Relaxed structures from a DFT study of these cases:
- a single Ru adatom on bare rutile TiO2(110)
- a 2-atom Ru cluster on bare rutile TiO2(110)
- a 3-atom Ru cluster on bare rutile TiO2(110)
- a 4-atom Ru cluster on bare rutile TiO2(110)
- a 5-atom Ru cluster on bare rutile TiO2(110)
- a 6-atom Ru cluster on bare rutile TiO2(110)

They can include metastable forms and reference structures, such as a clean host or a free molecule. Learned potentials proposed many of the starting structures, and made any amorphous part.

A slab (H12O78Ru3Ti36, net moment 6 μB), relaxed in PBEsol with the first 54 atoms held:
129
Lattice="10.9719 0 0 3.3121 10.4601 0 0 0 28.6" pbc="T T F"
H 0.693 0.504 2
H 3.074 2.247 2
H 5.455 3.991 2
H 7.836 5.734 2
H 10.216 7.477 2
H 12.597 9.221 2
H 6.2 1.511 2.433
O 2.484 1.582 2.391
O 4.865 3.325 2.391
H 8.581 3.255 2.433
H 10.962 4.998 2.433
O 7.245 5.068 2.391
H 2.371 6.741 2.433
O 9.626 6.812 2.391
H 4.751 8.485 2.433
O 12.007 8.555 2.391
H 7.132 10.228 2.433
O 3.415 10.298 2.391
O 6.676 0.872 3.001
O 9.057 2.615 3.001
O 11.438 4.358 3.001
O 2.846 6.102 3.001
O 5.227 7.845 3.001
O 7.608 9.588 3.001
Ti 0 0 4.27
Ti 5.486 0 4.27
O 9.032 0.152 4.27
O 4.321 1.591 4.27
Ti 2.381 1.743 4.27
Ti 7.867 1.743 4.27
O 11.413 1.895 4.27
O 6.701 3.335 4.27
Ti 4.761 3.487 4.27
Ti 10.247 3.487 4.27
O 2.821 3.639 4.27
O 9.082 5.078 4.27
Ti 1.656 5.23 4.27
Ti 7.142 5.23 4.27
O 5.202 5.382 4.27
O 11.463 6.822 4.27
Ti 4.037 6.973 4.27
Ti 9.523 6.973 4.27
O 7.583 7.125 4.27
O 2.871 8.565 4.27
Ti 6.417 8.717 4.27
Ti 11.903 8.717 4.27
O 9.964 8.869 4.27
O 5.252 10.308 4.27
O 6.676 0.872 5.538
O 9.057 2.615 5.538
O 11.438 4.358 5.538
O 2.846 6.102 5.538
O 5.227 7.845 5.538
O 7.608 9.588 5.538
O 2.392 1.725 6.303
O 4.779 3.474 6.306
O 7.16 5.216 6.298
O 9.561 6.972 6.294
O 11.948 8.717 6.318
O 3.317 10.432 6.311
Ti 3.593 2.555 7.449
Ti 8.415 6.084 7.42
Ti 1.176 0.786 7.455
O 4.732 1.023 7.544
O 11.017 2.448 7.547
O 7.12 2.775 7.537
O 2.423 4.175 7.534
Ti 6.007 4.309 7.462
O 9.511 4.517 7.536
O 4.816 5.923 7.525
O 7.2 7.674 7.526
Ti 10.816 7.858 7.513
O 8.638 0.713 7.573
Ti 9.107 2.578 7.607
O 11.892 6.245 7.569
Ti 5.274 7.8 7.607
O 3.309 7.99 7.589
O 9.565 9.421 7.555
Ti 13.119 9.519 7.627
O 5.682 9.733 7.559
Ti 6.704 0.836 7.653
Ti 11.472 4.337 7.687
Ti 2.884 6.051 7.652
Ti 7.635 9.556 7.687
O 0.052 0.019 8.844
O 4.775 3.479 8.847
O 7.154 5.22 8.843
O 9.511 6.949 8.818
O 11.9 8.692 8.843
O 2.415 1.75 8.853
O 6.632 0.904 9.51
O 9.059 2.673 9.501
O 2.897 6.005 9.514
O 5.316 7.786 9.504
O 11.464 4.337 9.555
O 7.629 9.576 9.554
Ti 2.416 1.745 10.632
Ti 4.769 3.468 10.633
Ti 7.17 5.226 10.626
Ti 9.52 6.946 10.606
Ti 0.054 0.014 10.733
O 9.086 0.186 10.688
O 2.947 8.571 10.685
Ti 7.887 1.845 10.816
Ti 4.164 6.927 10.819
O 11.379 6.776 10.91
Ti 11.865 8.664 10.879
O 9.921 8.767 10.92
O 4.346 1.63 11.011
O 11.503 1.88 10.968
O 6.679 3.361 10.997
Ti 10.292 3.488 11.016
O 2.891 3.615 11.019
O 9.044 5.075 10.986
Ti 1.676 5.234 11.008
O 5.247 5.318 11.007
O 7.595 7.055 10.995
Ti 6.456 8.724 11.017
O 5.292 10.364 10.959
Ti 8.832 10.444 11.008
O 9.095 2.509 12.039
O 5.162 7.882 12.041
O 6.89 0.714 12.059
O 11.467 4.359 12.09
O 2.784 6.32 12.061
O 7.641 9.585 12.09
Ru 13.572 8.375 12.725
Ru 12.106 10.38 12.727
Ru 12.148 8.869 14.509

A slab (H12O78Ru3Ti36, net moment 6 μB), relaxed in rev-vdW-DF2 with the first 54 atoms held:
129
Lattice="10.9719 0 0 3.3121 10.4601 0 0 0 28.6" pbc="T T F"
H 0.693 0.504 2
H 3.074 2.247 2
H 5.455 3.991 2
H 7.836 5.734 2
H 10.216 7.477 2
H 12.597 9.221 2
H 6.2 1.511 2.433
O 2.484 1.582 2.391
O 4.865 3.325 2.391
H 8.581 3.255 2.433
H 10.962 4.998 2.433
O 7.245 5.068 2.391
H 2.371 6.741 2.433
O 9.626 6.812 2.391
H 4.751 8.485 2.433
O 12.007 8.555 2.391
H 7.132 10.228 2.433
O 3.415 10.298 2.391
O 6.676 0.872 3.001
O 9.057 2.615 3.001
O 11.438 4.358 3.001
O 2.846 6.102 3.001
O 5.227 7.845 3.001
O 7.608 9.588 3.001
Ti 0 0 4.27
Ti 5.486 0 4.27
O 9.032 0.152 4.27
O 4.321 1.591 4.27
Ti 2.381 1.743 4.27
Ti 7.867 1.743 4.27
O 11.413 1.895 4.27
O 6.701 3.335 4.27
Ti 4.761 3.487 4.27
Ti 10.247 3.487 4.27
O 2.821 3.639 4.27
O 9.082 5.078 4.27
Ti 1.656 5.23 4.27
Ti 7.142 5.23 4.27
O 5.202 5.382 4.27
O 11.463 6.822 4.27
Ti 4.037 6.973 4.27
Ti 9.523 6.973 4.27
O 7.583 7.125 4.27
O 2.871 8.565 4.27
Ti 6.417 8.717 4.27
Ti 11.903 8.717 4.27
O 9.964 8.869 4.27
O 5.252 10.308 4.27
O 6.676 0.872 5.538
O 9.057 2.615 5.538
O 11.438 4.358 5.538
O 2.846 6.102 5.538
O 5.227 7.845 5.538
O 7.608 9.588 5.538
O 2.397 1.73 6.316
O 4.778 3.474 6.322
O 7.158 5.216 6.31
O 9.565 6.977 6.312
O 11.932 8.711 6.338
O 3.317 10.436 6.322
Ti 8.399 6.109 7.432
Ti 1.173 0.818 7.454
Ti 3.578 2.591 7.481
Ti 5.994 4.333 7.484
O 8.638 0.71 7.584
O 4.734 1.028 7.575
O 11.019 2.443 7.569
Ti 9.095 2.59 7.649
O 7.119 2.776 7.565
O 2.427 4.177 7.564
O 9.507 4.516 7.567
O 4.815 5.923 7.553
O 11.888 6.247 7.6
O 7.196 7.675 7.555
Ti 5.26 7.813 7.649
Ti 10.789 7.885 7.571
O 3.306 7.995 7.599
O 9.564 9.42 7.586
Ti 13.084 9.531 7.618
O 5.675 9.74 7.582
Ti 6.691 0.858 7.689
Ti 11.454 4.355 7.72
Ti 2.867 6.077 7.688
Ti 7.618 9.578 7.721
O 9.507 6.948 8.849
O 0.04 0.015 8.877
O 2.406 1.746 8.887
O 4.774 3.481 8.884
O 7.15 5.221 8.875
O 11.918 8.709 8.894
O 9.062 2.641 9.548
O 5.285 7.8 9.55
O 6.658 0.895 9.557
O 11.464 4.33 9.59
O 2.893 6.038 9.559
O 7.617 9.585 9.589
Ti 9.52 6.948 10.646
Ti 0.044 0.008 10.708
Ti 2.407 1.739 10.677
Ti 4.767 3.467 10.679
Ti 7.169 5.226 10.666
O 9.108 0.188 10.883
Ti 7.893 1.837 10.91
O 11.38 6.768 10.947
Ti 4.158 6.936 10.91
O 2.953 8.593 10.878
O 11.492 1.876 11.025
O 6.678 3.358 11.042
O 9.046 5.075 11.019
O 7.594 7.059 11.028
Ti 11.864 8.663 10.992
O 9.911 8.773 10.954
O 5.283 10.356 11.016
O 4.339 1.626 11.051
Ti 10.29 3.487 11.078
O 2.883 3.613 11.058
Ti 1.673 5.226 11.056
O 5.242 5.32 11.053
Ti 6.453 8.724 11.079
Ti 8.823 10.445 11.056
O 6.843 0.745 12.138
O 9.076 2.565 12.119
O 2.798 6.268 12.138
O 5.207 7.85 12.119
O 11.466 4.363 12.159
O 7.642 9.584 12.159
Ru 13.406 8.254 12.953
Ru 11.94 10.256 12.955
Ru 11.779 8.597 14.604

A slab (H12O78Ru4Ti36), relaxed in r2SCAN+rVV10 with the first 54 atoms held:
130
Lattice="10.9719 0 0 3.3121 10.4601 0 0 0 28.6" pbc="T T F"
H 0.693 0.504 2
H 3.074 2.247 2
H 5.455 3.991 2
H 7.836 5.734 2
H 10.216 7.477 2
H 12.597 9.221 2
H 6.2 1.511 2.433
O 2.484 1.582 2.391
O 4.865 3.325 2.391
H 8.581 3.255 2.433
H 10.962 4.998 2.433
O 7.245 5.068 2.391
H 2.371 6.741 2.433
O 9.626 6.812 2.391
H 4.751 8.485 2.433
O 12.007 8.555 2.391
H 7.132 10.228 2.433
O 3.415 10.298 2.391
O 6.676 0.872 3.001
O 9.057 2.615 3.001
O 11.438 4.358 3.001
O 2.846 6.102 3.001
O 5.227 7.845 3.001
O 7.608 9.588 3.001
Ti 0 0 4.27
Ti 5.486 0 4.27
O 9.032 0.152 4.27
O 4.321 1.591 4.27
Ti 2.381 1.743 4.27
Ti 7.867 1.743 4.27
O 11.413 1.895 4.27
O 6.701 3.335 4.27
Ti 4.761 3.487 4.27
Ti 10.247 3.487 4.27
O 2.821 3.639 4.27
O 9.082 5.078 4.27
Ti 1.656 5.23 4.27
Ti 7.142 5.23 4.27
O 5.202 5.382 4.27
O 11.463 6.822 4.27
Ti 4.037 6.973 4.27
Ti 9.523 6.973 4.27
O 7.583 7.125 4.27
O 2.871 8.565 4.27
Ti 6.417 8.717 4.27
Ti 11.903 8.717 4.27
O 9.964 8.869 4.27
O 5.252 10.308 4.27
O 6.676 0.872 5.538
O 9.057 2.615 5.538
O 11.438 4.358 5.538
O 2.846 6.102 5.538
O 5.227 7.845 5.538
O 7.608 9.588 5.538
O 0.051 0.012 6.299
O 2.371 1.711 6.3
O 4.784 3.48 6.283
O 7.163 5.224 6.3
O 9.538 6.962 6.3
O 11.919 8.706 6.283
Ti 5.945 4.319 7.439
Ti 10.768 7.853 7.439
O 8.625 0.712 7.539
O 4.755 1.013 7.543
Ti 3.52 2.55 7.454
O 7.12 2.77 7.541
O 2.421 4.204 7.539
O 9.499 4.519 7.535
O 4.801 5.924 7.534
Ti 8.364 6.075 7.464
O 11.885 6.26 7.541
O 7.192 7.67 7.528
O 3.302 7.985 7.543
O 9.579 9.421 7.535
Ti 13.19 9.626 7.452
Ti 6.686 0.865 7.644
O 11.009 2.459 7.576
Ti 9.075 2.591 7.624
Ti 11.462 4.343 7.625
Ti 2.86 6.098 7.646
Ti 5.251 7.814 7.624
Ti 7.638 9.567 7.624
O 5.686 9.727 7.588
Ti 1.224 0.842 7.693
O 2.456 1.784 8.801
O 4.807 3.493 8.817
O 11.897 8.686 8.817
O 14.237 10.41 8.801
O 7.159 5.233 8.851
O 9.528 6.968 8.851
O 6.683 0.873 9.549
O 9.019 2.662 9.524
O 11.415 4.417 9.525
O 2.853 6.104 9.548
O 5.269 7.757 9.524
O 7.69 9.528 9.524
O 11.424 1.891 10.547
O 5.266 10.302 10.501
Ti 4.789 3.476 10.601
Ti 7.154 5.254 10.64
Ti 9.509 6.977 10.64
Ti 11.917 8.697 10.601
Ti 10.955 0.04 10.848
Ti 2.359 1.784 10.848
Ti 10.26 3.478 10.819
Ti 6.371 8.792 10.797
O 8.98 0.067 10.895
O 4.378 1.67 10.935
O 2.931 3.672 10.895
O 2.79 8.542 10.933
Ti 7.83 1.735 10.968
O 6.734 3.386 11.007
O 9.082 5.09 11.007
Ti 1.684 5.27 10.968
O 5.269 5.37 11.01
O 11.415 6.814 11.007
Ti 4.04 6.943 10.986
O 7.614 7.095 11.002
O 9.967 8.81 11.01
Ti 8.837 10.455 10.986
O 6.691 0.865 12.09
O 9.225 2.423 12.078
O 11.582 4.148 12.079
O 2.858 6.095 12.089
O 5.118 8.034 12.08
O 7.473 9.756 12.08
Ru 2.768 0.664 13.099
Ru 4.239 9.773 13.099
Ru 10.526 1.181 13.24
Ru 1.399 2.535 13.24

A slab (H12O78Ru4Ti36), relaxed in r2SCAN+rVV10 with the first 54 atoms held:
130
Lattice="10.9719 0 0 3.3121 10.4601 0 0 0 28.6" pbc="T T F"
H 0.693 0.504 2
H 3.074 2.247 2
H 5.455 3.991 2
H 7.836 5.734 2
H 10.216 7.477 2
H 12.597 9.221 2
H 6.2 1.511 2.433
O 2.484 1.582 2.391
O 4.865 3.325 2.391
H 8.581 3.255 2.433
H 10.962 4.998 2.433
O 7.245 5.068 2.391
H 2.371 6.741 2.433
O 9.626 6.812 2.391
H 4.751 8.485 2.433
O 12.007 8.555 2.391
H 7.132 10.228 2.433
O 3.415 10.298 2.391
O 6.676 0.872 3.001
O 9.057 2.615 3.001
O 11.438 4.358 3.001
O 2.846 6.102 3.001
O 5.227 7.845 3.001
O 7.608 9.588 3.001
Ti 0 0 4.27
Ti 5.486 0 4.27
O 9.032 0.152 4.27
O 4.321 1.591 4.27
Ti 2.381 1.743 4.27
Ti 7.867 1.743 4.27
O 11.413 1.895 4.27
O 6.701 3.335 4.27
Ti 4.761 3.487 4.27
Ti 10.247 3.487 4.27
O 2.821 3.639 4.27
O 9.082 5.078 4.27
Ti 1.656 5.23 4.27
Ti 7.142 5.23 4.27
O 5.202 5.382 4.27
O 11.463 6.822 4.27
Ti 4.037 6.973 4.27
Ti 9.523 6.973 4.27
O 7.583 7.125 4.27
O 2.871 8.565 4.27
Ti 6.417 8.717 4.27
Ti 11.903 8.717 4.27
O 9.964 8.869 4.27
O 5.252 10.308 4.27
O 6.676 0.872 5.538
O 9.057 2.615 5.538
O 11.438 4.358 5.538
O 2.846 6.102 5.538
O 5.227 7.845 5.538
O 7.608 9.588 5.538
O 2.43 1.759 6.296
O 4.751 3.456 6.298
O 7.164 5.23 6.283
O 9.542 6.972 6.301
O 11.915 8.71 6.302
O 3.322 10.449 6.283
Ti 1.279 0.913 7.445
Ti 8.321 6.073 7.44
Ti 13.142 9.601 7.443
O 8.649 0.709 7.541
O 11.005 2.457 7.546
O 7.134 2.76 7.539
Ti 5.904 4.295 7.452
O 9.501 4.517 7.538
O 4.798 5.95 7.543
O 11.879 6.265 7.529
O 7.179 7.669 7.541
Ti 10.738 7.829 7.469
O 3.288 8.001 7.537
O 9.569 9.416 7.533
O 5.68 9.73 7.534
Ti 6.705 0.852 7.634
O 4.756 1.012 7.587
Ti 9.065 2.614 7.645
O 2.417 4.202 7.581
Ti 11.449 4.346 7.628
Ti 2.868 6.092 7.603
Ti 7.623 9.565 7.628
Ti 3.604 2.592 7.684
Ti 5.235 7.846 7.655
O 2.337 1.684 8.79
O 4.838 3.535 8.796
O 7.191 5.237 8.816
O 3.315 10.416 8.818
O 9.539 6.982 8.853
O 11.904 8.715 8.855
O 6.762 0.821 9.527
O 11.396 4.423 9.527
O 2.808 6.167 9.525
O 7.631 9.506 9.528
O 9.051 2.635 9.55
O 5.217 7.866 9.551
O 4.335 1.6 10.462
O 2.83 3.657 10.55
Ti 7.177 5.222 10.601
Ti 9.521 7.016 10.645
Ti 11.873 8.743 10.646
Ti 3.323 10.433 10.603
Ti 5.402 0.117 10.809
Ti 2.321 1.838 10.809
Ti 4.721 3.566 10.834
Ti 12.636 5.275 10.793
O 11.334 1.822 10.851
O 6.748 3.425 10.934
O 5.31 5.434 10.881
O 9.029 0.105 11.011
Ti 7.883 1.748 10.991
Ti 10.199 3.473 10.963
O 9.115 5.139 11.011
O 11.455 6.84 11.019
Ti 4.073 7.027 10.977
O 7.641 7.121 11.009
O 2.812 8.563 11.012
Ti 6.423 8.71 10.999
O 9.988 8.846 11.004
O 5.156 10.303 10.98
O 6.52 1.064 12.088
O 9.067 2.615 12.089
O 11.629 4.134 12.092
O 2.987 5.889 12.078
O 5.236 7.841 12.098
O 7.489 9.788 12.085
Ru 3.178 1.152 12.973
Ru 5.053 2.411 13.037
Ru 1.879 3.059 13.307
Ru 3.729 4.332 13.311

A slab (H12O78Ru4Ti36, net moment 2 μB), relaxed in r2SCAN+rVV10 with the first 54 atoms held:
130
Lattice="10.9719 0 0 3.3121 10.4601 0 0 0 28.6" pbc="T T F"
H 0.693 0.504 2
H 3.074 2.247 2
H 5.455 3.991 2
H 7.836 5.734 2
H 10.216 7.477 2
H 12.597 9.221 2
H 6.2 1.511 2.433
O 2.484 1.582 2.391
O 4.865 3.325 2.391
H 8.581 3.255 2.433
H 10.962 4.998 2.433
O 7.245 5.068 2.391
H 2.371 6.741 2.433
O 9.626 6.812 2.391
H 4.751 8.485 2.433
O 12.007 8.555 2.391
H 7.132 10.228 2.433
O 3.415 10.298 2.391
O 6.676 0.872 3.001
O 9.057 2.615 3.001
O 11.438 4.358 3.001
O 2.846 6.102 3.001
O 5.227 7.845 3.001
O 7.608 9.588 3.001
Ti 0 0 4.27
Ti 5.486 0 4.27
O 9.032 0.152 4.27
O 4.321 1.591 4.27
Ti 2.381 1.743 4.27
Ti 7.867 1.743 4.27
O 11.413 1.895 4.27
O 6.701 3.335 4.27
Ti 4.761 3.487 4.27
Ti 10.247 3.487 4.27
O 2.821 3.639 4.27
O 9.082 5.078 4.27
Ti 1.656 5.23 4.27
Ti 7.142 5.23 4.27
O 5.202 5.382 4.27
O 11.463 6.822 4.27
Ti 4.037 6.973 4.27
Ti 9.523 6.973 4.27
O 7.583 7.125 4.27
O 2.871 8.565 4.27
Ti 6.417 8.717 4.27
Ti 11.903 8.717 4.27
O 9.964 8.869 4.27
O 5.252 10.308 4.27
O 6.676 0.872 5.538
O 9.057 2.615 5.538
O 11.438 4.358 5.538
O 2.846 6.102 5.538
O 5.227 7.845 5.538
O 7.608 9.588 5.538
O 2.434 1.736 6.3
O 4.767 3.454 6.303
O 7.167 5.198 6.29
O 9.55 6.951 6.3
O 11.93 8.696 6.301
O 3.348 10.444 6.291
Ti 8.33 6.05 7.434
Ti 13.157 9.592 7.434
O 8.652 0.693 7.508
Ti 1.291 0.904 7.472
O 11.013 2.447 7.518
Ti 5.903 4.298 7.478
O 4.806 5.933 7.535
O 11.877 6.251 7.55
O 7.187 7.654 7.503
Ti 10.742 7.821 7.458
O 9.584 9.4 7.513
Ti 6.708 0.852 7.62
O 4.756 1 7.603
Ti 3.601 2.599 7.647
O 7.141 2.752 7.572
O 2.427 4.198 7.566
Ti 11.459 4.329 7.637
O 9.502 4.502 7.565
Ti 5.254 7.823 7.643
O 3.306 8.01 7.556
Ti 7.638 9.549 7.628
O 5.685 9.731 7.58
Ti 9.08 2.586 7.656
Ti 2.862 6.092 7.66
O 10.941 0.018 8.833
O 2.333 1.76 8.81
O 4.822 3.501 8.819
O 7.171 5.25 8.828
O 9.541 6.963 8.848
O 11.92 8.698 8.851
O 6.805 0.767 9.507
O 11.431 4.341 9.533
O 2.831 6.146 9.522
O 5.269 7.786 9.537
O 7.687 9.424 9.504
O 9.114 2.553 9.553
O 4.41 1.478 10.508
Ti 7.153 5.235 10.612
Ti 9.545 6.933 10.631
Ti 11.949 8.665 10.633
Ti 3.314 10.424 10.614
O 2.935 3.702 10.699
Ti 2.438 1.651 10.813
Ti 4.875 3.38 10.829
O 5.196 10.237 10.824
Ti 8.889 10.353 10.806
O 6.805 3.382 10.906
Ti 12.605 5.197 10.877
Ti 4.119 6.981 10.947
O 9.042 0.046 11.03
Ti 7.872 1.684 11.021
Ti 10.174 3.436 10.98
O 9.109 5.093 10.982
O 5.316 5.365 10.96
O 11.464 6.808 11
O 7.671 7.087 11.027
O 2.867 8.554 10.971
Ti 6.448 8.708 10.998
O 10.031 8.781 11.016
O 11.387 1.766 11.122
O 6.528 0.95 12.045
O 7.546 9.78 12.049
O 9.046 2.579 12.106
O 11.522 4.191 12.096
O 2.933 6.004 12.088
O 5.254 7.835 12.072
Ru 4.081 1.574 12.561
Ru 3.443 4.137 12.724
Ru 1.621 2.508 12.919
Ru 3.277 2.622 14.589

A slab (H12O78Ru4Ti36), relaxed in PBEsol with the first 54 atoms held:
130
Lattice="10.9719 0 0 3.3121 10.4601 0 0 0 28.6" pbc="T T F"
H 0.693 0.504 2
H 3.074 2.247 2
H 5.455 3.991 2
H 7.836 5.734 2
H 10.216 7.477 2
H 12.597 9.221 2
H 6.2 1.511 2.433
O 2.484 1.582 2.391
O 4.865 3.325 2.391
H 8.581 3.255 2.433
H 10.962 4.998 2.433
O 7.245 5.068 2.391
H 2.371 6.741 2.433
O 9.626 6.812 2.391
H 4.751 8.485 2.433
O 12.007 8.555 2.391
H 7.132 10.228 2.433
O 3.415 10.298 2.391
O 6.676 0.872 3.001
O 9.057 2.615 3.001
O 11.438 4.358 3.001
O 2.846 6.102 3.001
O 5.227 7.845 3.001
O 7.608 9.588 3.001
Ti 0 0 4.27
Ti 5.486 0 4.27
O 9.032 0.152 4.27
O 4.321 1.591 4.27
Ti 2.381 1.743 4.27
Ti 7.867 1.743 4.27
O 11.413 1.895 4.27
O 6.701 3.335 4.27
Ti 4.761 3.487 4.27
Ti 10.247 3.487 4.27
O 2.821 3.639 4.27
O 9.082 5.078 4.27
Ti 1.656 5.23 4.27
Ti 7.142 5.23 4.27
O 5.202 5.382 4.27
O 11.463 6.822 4.27
Ti 4.037 6.973 4.27
Ti 9.523 6.973 4.27
O 7.583 7.125 4.27
O 2.871 8.565 4.27
Ti 6.417 8.717 4.27
Ti 11.903 8.717 4.27
O 9.964 8.869 4.27
O 5.252 10.308 4.27
O 6.676 0.872 5.538
O 9.057 2.615 5.538
O 11.438 4.358 5.538
O 2.846 6.102 5.538
O 5.227 7.845 5.538
O 7.608 9.588 5.538
O 0.056 0.015 6.294
O 2.368 1.708 6.295
O 4.789 3.494 6.285
O 7.159 5.232 6.306
O 9.532 6.97 6.306
O 11.906 8.706 6.285
Ti 3.535 2.543 7.429
Ti 13.192 9.613 7.428
O 8.62 0.713 7.546
O 4.755 1.016 7.53
O 7.125 2.775 7.535
O 2.423 4.21 7.545
Ti 5.958 4.311 7.454
O 9.499 4.52 7.526
Ti 8.375 6.063 7.47
O 11.88 6.257 7.535
O 7.186 7.679 7.541
Ti 10.773 7.84 7.454
O 3.3 7.986 7.53
Ti 6.685 0.861 7.643
O 11.009 2.459 7.583
Ti 9.079 2.586 7.624
Ti 11.469 4.338 7.624
O 4.795 5.927 7.552
Ti 2.865 6.098 7.642
Ti 5.258 7.806 7.64
O 9.579 9.43 7.552
Ti 7.645 9.557 7.639
O 5.685 9.73 7.594
Ti 1.235 0.83 7.69
O 2.471 1.791 8.78
O 4.824 3.479 8.821
O 11.907 8.666 8.82
O 14.227 10.401 8.78
O 7.161 5.242 8.858
O 9.521 6.97 8.858
O 9.016 2.691 9.526
O 11.388 4.431 9.525
O 5.253 7.763 9.538
O 7.69 9.548 9.537
O 6.661 0.907 9.554
O 2.829 6.137 9.554
O 5.253 10.321 10.446
O 11.402 1.924 10.506
Ti 4.803 3.475 10.608
Ti 11.916 8.684 10.608
Ti 7.135 5.285 10.652
Ti 9.486 7.007 10.652
O 8.929 0.072 10.849
Ti 10.877 0.123 10.78
Ti 2.305 1.882 10.779
Ti 10.226 3.53 10.808
O 2.942 3.723 10.849
Ti 6.323 8.861 10.817
Ti 5.497 0.003 11.004
O 4.355 1.694 10.992
Ti 7.795 1.735 10.956
O 6.744 3.407 11.032
O 9.077 5.099 11.042
Ti 1.7 5.306 10.955
O 5.261 5.381 11.018
O 11.395 6.812 11.03
Ti 4.045 6.974 11.004
O 7.609 7.104 11.011
O 2.777 8.572 10.989
O 9.96 8.822 11.017
O 6.684 0.875 12.092
O 9.264 2.363 12.083
O 11.628 4.094 12.082
O 2.855 6.104 12.092
O 5.103 8.057 12.099
O 7.457 9.78 12.099
Ru 2.68 0.791 12.894
Ru 4.147 9.897 12.896
Ru 10.49 1.236 13.246
Ru 1.36 2.587 13.245

A slab (H12O78Ru4Ti36), relaxed in rev-vdW-DF2 with the first 54 atoms held:
130
Lattice="10.9719 0 0 3.3121 10.4601 0 0 0 28.6" pbc="T T F"
H 0.693 0.504 2
H 3.074 2.247 2
H 5.455 3.991 2
H 7.836 5.734 2
H 10.216 7.477 2
H 12.597 9.221 2
H 6.2 1.511 2.433
O 2.484 1.582 2.391
O 4.865 3.325 2.391
H 8.581 3.255 2.433
H 10.962 4.998 2.433
O 7.245 5.068 2.391
H 2.371 6.741 2.433
O 9.626 6.812 2.391
H 4.751 8.485 2.433
O 12.007 8.555 2.391
H 7.132 10.228 2.433
O 3.415 10.298 2.391
O 6.676 0.872 3.001
O 9.057 2.615 3.001
O 11.438 4.358 3.001
O 2.846 6.102 3.001
O 5.227 7.845 3.001
O 7.608 9.588 3.001
Ti 0 0 4.27
Ti 5.486 0 4.27
O 9.032 0.152 4.27
O 4.321 1.591 4.27
Ti 2.381 1.743 4.27
Ti 7.867 1.743 4.27
O 11.413 1.895 4.27
O 6.701 3.335 4.27
Ti 4.761 3.487 4.27
Ti 10.247 3.487 4.27
O 2.821 3.639 4.27
O 9.082 5.078 4.27
Ti 1.656 5.23 4.27
Ti 7.142 5.23 4.27
O 5.202 5.382 4.27
O 11.463 6.822 4.27
Ti 4.037 6.973 4.27
Ti 9.523 6.973 4.27
O 7.583 7.125 4.27
O 2.871 8.565 4.27
Ti 6.417 8.717 4.27
Ti 11.903 8.717 4.27
O 9.964 8.869 4.27
O 5.252 10.308 4.27
O 6.676 0.872 5.538
O 9.057 2.615 5.538
O 11.438 4.358 5.538
O 2.846 6.102 5.538
O 5.227 7.845 5.538
O 7.608 9.588 5.538
O 0.049 0.017 6.311
O 2.368 1.715 6.312
O 4.784 3.489 6.299
O 7.16 5.231 6.32
O 9.532 6.969 6.32
O 11.912 8.708 6.299
Ti 3.517 2.561 7.465
Ti 5.934 4.338 7.466
O 9.498 4.522 7.546
Ti 8.349 6.098 7.491
Ti 10.755 7.871 7.466
Ti 13.181 9.636 7.464
O 8.622 0.714 7.571
O 4.753 1.018 7.556
O 11.008 2.459 7.605
Ti 9.064 2.611 7.645
O 7.123 2.776 7.556
O 2.421 4.208 7.572
Ti 11.449 4.359 7.646
O 4.797 5.926 7.571
O 11.879 6.26 7.556
O 7.188 7.676 7.562
O 3.299 7.988 7.556
O 9.578 9.427 7.57
O 5.684 9.731 7.613
Ti 1.212 0.861 7.709
Ti 6.683 0.879 7.68
Ti 2.847 6.106 7.678
Ti 5.239 7.829 7.668
Ti 7.629 9.582 7.667
O 2.462 1.783 8.826
O 14.236 10.406 8.825
O 4.82 3.483 8.854
O 7.159 5.24 8.895
O 9.522 6.97 8.896
O 11.903 8.67 8.854
O 6.664 0.907 9.591
O 9.015 2.691 9.563
O 11.389 4.429 9.562
O 2.828 6.132 9.591
O 5.249 7.766 9.573
O 7.688 9.552 9.573
O 5.257 10.315 10.537
O 11.406 1.918 10.587
Ti 4.797 3.478 10.646
Ti 11.914 8.69 10.645
Ti 7.134 5.28 10.694
Ti 9.49 7.005 10.694
Ti 10.223 3.531 10.847
O 8.943 0.08 10.901
Ti 10.901 0.102 10.855
Ti 2.317 1.852 10.854
O 2.929 3.711 10.9
Ti 6.342 8.833 10.875
O 4.36 1.686 11.021
Ti 7.802 1.733 11.015
Ti 1.698 5.298 11.014
O 2.782 8.565 11.019
Ti 5.493 0.004 11.058
O 6.739 3.404 11.077
O 9.074 5.103 11.094
O 5.255 5.381 11.064
O 11.398 6.816 11.077
Ti 4.043 6.977 11.058
O 7.601 7.113 11.06
O 9.961 8.827 11.064
O 9.252 2.389 12.148
O 11.607 4.113 12.148
O 6.686 0.875 12.159
O 2.853 6.102 12.159
O 5.109 8.05 12.161
O 7.46 9.771 12.161
Ru 2.68 0.799 13.046
Ru 4.139 9.899 13.047
Ru 10.467 1.249 13.349
Ru 1.354 2.613 13.349
